Relaxed surfaces of Ti4CuN2 (Cmcm)

Miller indices refer to the conventional cell with roughly a = 3.0 Å, b = 10.3 Å, c = 10.7 Å. A slab's termination, or an adsorbate's site, needn't be the most stable one. Unless it was free, the lattice is the bulk crystal's, which may come from another functional.

A (130) slab (10 Cu, 20 N and 40 Ti atoms), relaxed in r2SCAN:
70
Lattice="6.8668 0 0 0 10.7559 0 0 0 25.3497" pbc="T T F"
Cu 6.706 8.067 7.404
Ti 2.34 8.067 7.626
Ti 4.797 6.425 7.719
Ti 4.797 9.709 7.719
N 2.818 6.028 7.858
N 2.818 10.106 7.858
N 5.6 0.696 8.254
N 5.6 4.682 8.254
Ti 0.795 5.443 8.304
Ti 0.795 10.691 8.304
Ti 3.602 1.145 8.659
Ti 6.021 2.689 8.701
Ti 3.602 4.233 8.659
Cu 1.589 2.689 8.791
Cu 4.805 8.067 9.535
Ti 0.409 8.067 9.772
Ti 2.822 6.519 9.943
Ti 2.822 9.615 9.943
N 0.782 6.018 10.205
N 0.782 10.116 10.205
Ti 5.601 0.004 10.419
Ti 5.601 5.374 10.419
N 3.583 0.669 10.647
N 3.583 4.709 10.647
Ti 1.594 1.163 10.893
Ti 1.594 4.215 10.893
Ti 4.023 2.689 10.991
Cu 6.485 2.689 11.151
Cu 2.678 8.067 11.933
Ti 5.172 8.067 12.057
Ti 0.721 6.512 12.178
Ti 0.721 9.622 12.178
N 5.604 6.036 12.453
N 5.604 10.098 12.453
Ti 3.573 0 12.675
Ti 3.573 5.378 12.675
N 1.542 0.658 12.896
N 1.542 4.72 12.896
Ti 6.425 1.134 13.171
Ti 6.425 4.244 13.171
Ti 1.974 2.689 13.293
Cu 4.469 2.689 13.417
Cu 0.661 8.067 14.198
Ti 3.123 8.067 14.359
Ti 5.552 6.541 14.457
Ti 5.552 9.593 14.457
N 3.563 6.047 14.703
N 3.563 10.087 14.703
Ti 1.545 5.382 14.93
Ti 1.545 10.752 14.93
N 6.364 0.64 15.144
N 6.364 4.738 15.144
Ti 4.325 1.141 15.407
Ti 4.325 4.237 15.407
Ti 6.738 2.689 15.577
Cu 2.342 2.689 15.814
Ti 1.125 8.067 16.648
Cu 5.558 8.067 16.559
Ti 3.544 6.523 16.69
Ti 3.544 9.611 16.69
Ti 6.352 0.065 17.046
Ti 6.352 5.313 17.046
N 1.547 6.074 17.096
N 1.547 10.06 17.096
N 4.328 0.65 17.491
N 4.328 4.728 17.491
Ti 2.349 1.047 17.631
Ti 2.349 4.331 17.631
Ti 4.806 2.689 17.723
Cu 0.44 2.689 17.945

A (001) slab (2 Cu, 4 N and 8 Ti atoms), relaxed in r2SCAN with the first 5 atoms held:
14
Lattice="3.05 0 0 1.525 5.1207 0 0 0 23.9073" pbc="T T F"
Ti 0 0 10.039
N 1.525 1.369 10.69
Ti 3.05 2.665 11.179
Ti 1.525 0.806 12.728
Cu 1.525 3.956 12.728
Cu 3.05 1.294 7.206
Ti 3.05 4.287 7.473
Ti 1.525 2.438 8.876
N 3.05 3.75 9.415
Ti 3.05 2.625 14.257
N 1.525 1.351 14.792
Ti 1.525 5.091 15.397
N 3.05 3.72 16.085
Ti 1.525 2.474 16.51

A (023) slab (16 Cu, 32 N and 64 Ti atoms), relaxed in r2SCAN:
112
Lattice="6.1 0 0 1.525 18.7533 0 0 0 26.4479" pbc="T T F"
Ti 1.523 15.665 7.708
Ti 3.051 1.897 7.75
Ti 6.1 1.939 7.768
Ti 2.985 18.305 7.843
Ti 6.166 18.305 7.843
Ti 3.051 5.718 8.274
Ti 6.1 5.702 8.283
N 1.523 6.986 8.526
N 4.577 6.986 8.526
Cu 1.548 3.676 8.667
Cu 4.553 3.676 8.666
Cu 1.513 13.225 8.66
Cu 4.59 13.204 8.665
N 3.006 16.388 8.688
N 6.143 16.392 8.69
N 3.051 0.277 8.944
N 6.1 0.342 9.014
Ti 3.05 8.386 9.056
Ti 6.099 8.38 9.053
N 1.524 9.888 9.102
N 4.576 9.895 9.094
Ti 3.042 11.209 9.4
Ti 6.11 11.202 9.394
Ti 4.575 17.106 9.727
Ti 3.002 14.72 10.019
Ti 6.148 14.729 10.026
Ti 1.526 17.261 9.951
Ti 1.537 1.085 10.281
Ti 4.562 1.086 10.281
Ti 1.522 6.187 10.584
Ti 4.579 6.188 10.585
Ti 3.051 3.765 10.712
Ti 6.1 3.765 10.702
Ti 1.535 9.762 11.212
Ti 4.565 9.764 11.204
N 3.05 11.114 11.489
N 6.101 11.105 11.469
N 3.05 1.864 11.599
N 6.1 1.859 11.596
Cu 3.05 7.794 11.721
Cu 6.1 7.802 11.724
Ti 1.521 12.572 11.795
Ti 4.58 12.562 11.799
Cu 3.17 17.364 11.824
Cu 5.981 17.359 11.826
N 1.525 4.549 11.873
N 4.575 4.549 11.873
N 3.046 14.058 12
N 6.104 14.067 12.009
Ti 4.568 15.382 12.339
Ti 1.531 15.429 12.352
Ti 4.583 2.65 12.721
Ti 1.517 2.65 12.72
Ti 6.1 0.197 12.915
Ti 3.05 0.26 12.967
Ti 3.051 5.307 13.225
Ti 6.099 5.303 13.223
Ti 6.1 10.35 13.481
Ti 3.05 10.413 13.533
Ti 1.533 7.96 13.728
Ti 4.567 7.96 13.727
Ti 3.044 13.935 14.096
Ti 6.107 13.981 14.109
N 1.529 15.305 14.448
N 4.571 15.296 14.439
N 1.525 6.061 14.575
N 4.575 6.061 14.575
Cu 1.405 11.999 14.624
Cu 4.694 12.005 14.622
Ti 6.095 16.802 14.648
Cu 3.05 2.808 14.724
Cu 6.1 2.816 14.727
Ti 3.054 16.791 14.653
N 6.1 8.746 14.849
N 3.05 8.751 14.852
N 1.525 18.249 14.959
N 4.574 18.258 14.979
Ti 1.515 0.848 15.236
Ti 4.585 0.846 15.244
Ti 3.05 6.845 15.746
Ti 6.099 6.845 15.736
Ti 1.528 4.423 15.864
Ti 4.571 4.422 15.863
Ti 1.513 9.525 16.167
Ti 4.588 9.524 16.166
Ti 1.573 14.643 16.429
Ti 4.527 14.634 16.422
Ti 3.049 12.102 16.496
Ti 6.1 12.258 16.721
Ti 1.533 18.154 17.048
Ti 4.565 18.161 17.054
N 1.526 0.722 17.346
N 4.574 0.715 17.354
Ti 3.051 2.23 17.395
Ti 6.1 2.224 17.392
N 3.05 10.268 17.434
N 6.099 10.333 17.504
Cu 1.502 6.934 17.781
Cu 4.597 6.934 17.782
N 1.569 12.976 17.76
N 4.532 12.972 17.758
Cu 3.062 16.139 17.788
Cu 6.085 16.159 17.783
N 1.527 3.624 17.922
N 4.573 3.624 17.921
Ti 3.05 4.908 18.165
Ti 6.099 4.892 18.174
Ti 1.59 11.059 18.605
Ti 4.509 11.058 18.605
Ti 3.05 8.671 18.68
Ti 6.099 8.713 18.697
Ti 3.052 13.698 18.74

A (011) slab (6 Cu, 12 N and 24 Ti atoms), relaxed in r2SCAN with the first 19 atoms held:
42
Lattice="3.05 0 0 0 14.8518 0 0 0 25.9766" pbc="T T F"
N 1.525 2.695 10.762
Ti 0 13.097 10.932
Ti 1.525 7.93 11.059
Ti 1.525 0.648 11.21
Cu 0 5.918 11.191
N 0 9.178 11.66
Ti 0 3.167 12.202
Ti 1.525 10.593 12.202
N 0 12.009 12.744
Cu 0 0.417 13.213
Ti 1.525 5.687 13.194
Ti 1.525 13.257 13.345
Ti 0 8.09 13.472
N 1.525 3.64 13.642
N 0 6.226 14.47
Ti 1.525 1.776 14.64
Ti 0 11.461 14.767
Ti 0 4.179 14.918
Cu 1.525 9.449 14.9
Cu 1.525 2.114 7.364
Ti 0 4.43 7.533
N 1.525 5.655 7.926
Ti 0 6.982 8.686
Ti 1.525 14.492 8.728
N 1.525 8.45 9.018
Cu 1.525 11.877 9.324
Ti 0 2.171 9.409
Ti 0 9.686 9.603
Ti 1.525 4.548 9.838
N 0 0.111 9.923
N 1.525 12.698 15.395
Ti 0 14.154 15.846
Ti 1.525 6.707 15.899
N 1.525 0.634 16.525
Ti 0 9.248 16.863
Ti 0 1.849 17.009
Cu 1.525 3.923 16.962
Ti 1.525 11.569 17.173
N 0 7.238 17.35
N 1.525 9.749 18.041
Ti 0 5.445 18.243
Ti 1.525 7.803 18.588
